Relaxed structures: amorphous Si50K28Na22 oxide

A learned potential made each cell by melting and quenching, and DFT then relaxed it at 0 K.

A cell of the glass, with its volume free (K12Na10O55Si22), relaxed in r2SCAN+rVV10:
99
Lattice="11.6004 0 0 0 11.6004 0 0 0 11.6004" pbc="T T T"
K 0.364 4.599 0.012
O 10.736 10.221 0.085
Si 10.871 8.642 0.202
Si 6.214 11.014 0.183
Na 6.027 7.902 0.312
O 3.408 1.251 0.398
O 7.607 10.35 0.417
O 7.745 6.409 0.472
Na 1.18 11.216 0.469
O 2.531 6.408 0.647
Na 3.962 4.572 0.903
O 3.041 9.639 1.035
O 5.528 0.168 1.448
Na 9.184 11.374 1.536
Si 4.493 1.429 1.622
O 5.211 2.842 1.624
O 10.615 8.145 1.733
K 8.793 4.431 1.978
O 10.202 1.789 2.179
Na 0.988 2.068 2.212
O 5.166 8.343 2.243
Si 2.265 6.418 2.278
O 0.643 6.184 2.44
Si 3.74 8.973 2.417
O 1.396 11.511 2.693
K 7.85 8.16 2.771
O 2.993 5.165 2.92
O 2.624 7.87 2.892
Si 10.993 7.132 2.965
O 3.699 1.199 3.087
Na 11.272 10.256 3.168
O 8.993 10.352 3.44
O 9.84 6.23 3.515
O 3.68 10.206 3.471
Si 2.714 11.521 3.545
Si 10.362 2.111 3.745
K 4.813 3.748 3.986
O 0.043 8.2 4.038
O 0.036 2.993 4.15
O 8.98 2.919 4.292
Na 1.221 4.843 4.37
O 10.315 0.688 4.648
Si 9.003 11.269 4.708
O 7.705 0.685 4.921
O 2.446 0.022 5.178
Si 7.957 2.261 5.397
O 7.87 8.095 5.44
O 6.637 3.096 5.61
Si 0.354 8.006 5.63
Na 5.676 8.6 5.623
K 5.222 0.472 5.708
K 10.213 4.861 5.802
O 1.019 6.613 6.023
O 1.17 9.378 6.067
O 9.191 10.41 6.104
Si 8.966 8.783 6.337
Si 2.47 10.365 6.265
O 10.476 8.117 6.351
O 3.858 9.644 6.369
O 8.893 2.125 6.766
K 7.142 5.487 7.116
K 11.14 0.504 7.194
O 2.096 11.185 7.682
K 3.302 7.488 7.783
O 5.953 7.761 7.774
O 8.565 8.641 7.941
O 6.844 1.204 8.098
Si 8.354 1.88 8.298
O 4.543 0.11 8.521
K 1.596 4.039 8.499
O 10.614 4.365 8.594
K 11.04 7.009 8.625
Si 7.03 8.6 8.56
O 6.718 10.221 8.729
O 8.092 3.408 8.872
Si 2.98 0.054 8.952
Si 6.1 0.081 8.99
O 9.301 0.985 9.205
O 2.491 1.498 9.452
O 8.645 5.847 9.545
Si 9.347 4.314 9.562
O 1.678 6.278 9.665
O 7.312 8.033 10.07
Na 8.969 10.42 10.122
O 2.735 10.629 10.199
O 6.255 0.539 10.546
O 3.346 8.128 10.497
Si 8.379 6.956 10.734
O 2.891 3.666 10.853
Si 2.031 7.19 10.888
O 9.804 7.801 10.866
Si 2.423 2.167 11.008
O 9.511 3.828 11.073
Si 3.584 9.604 11.125
O 5.155 9.913 11.121
K 6.753 3.183 11.156
Na 10.357 1.746 11.252
O 0.766 8.144 11.317
O 0.936 1.93 11.549
